Relaxed surfaces of Zr2SiAs3 (P-4m2)

Miller indices refer to the conventional cell with roughly a = 3.7 Å, c = 8.3 Å. A slab's termination, or an adsorbate's site, needn't be the most stable one. Unless it was free, the lattice is the bulk crystal's, which may come from another functional.

A (001) slab with OH added as an adsorbate (As6HOSi2Zr4), relaxed in r2SCAN with the first 8 atoms held:
14
Lattice="3.6682 3.6682 0 -3.6682 3.6682 0 0 0 21.3754" pbc="T T F"
As 0 1.834 6.333
As 0 5.502 6.333
Zr -1.834 3.668 7.247
Zr 1.834 3.668 7.247
Si 0 0 9.438
As -1.834 1.834 9.438
As 1.834 1.834 9.438
Si 0 3.668 9.438
Zr -0.001 1.836 11.611
Zr 0.001 5.503 11.612
As -1.835 3.671 12.529
As 1.836 3.663 12.624
O -1.834 3.572 14.343
H -1.834 4.468 14.702

A (001) slab with OH added as an adsorbate (As6HOSi2Zr4), relaxed in r2SCAN with the first 8 atoms held:
14
Lattice="3.6682 3.6682 0 -3.6682 3.6682 0 0 0 21.3754" pbc="T T F"
As 0 1.834 6.333
As 0 5.502 6.333
Zr -1.834 3.668 7.247
Zr 1.834 3.668 7.247
Si 0 0 9.438
As -1.834 1.834 9.438
As 1.834 1.834 9.438
Si 0 3.668 9.438
Zr 0.01 1.834 11.624
Zr -0.01 5.502 11.624
O -1.834 1.834 12.689
As 1.834 3.024 13.193
As -1.834 4.312 13.193
H -1.834 1.834 13.656
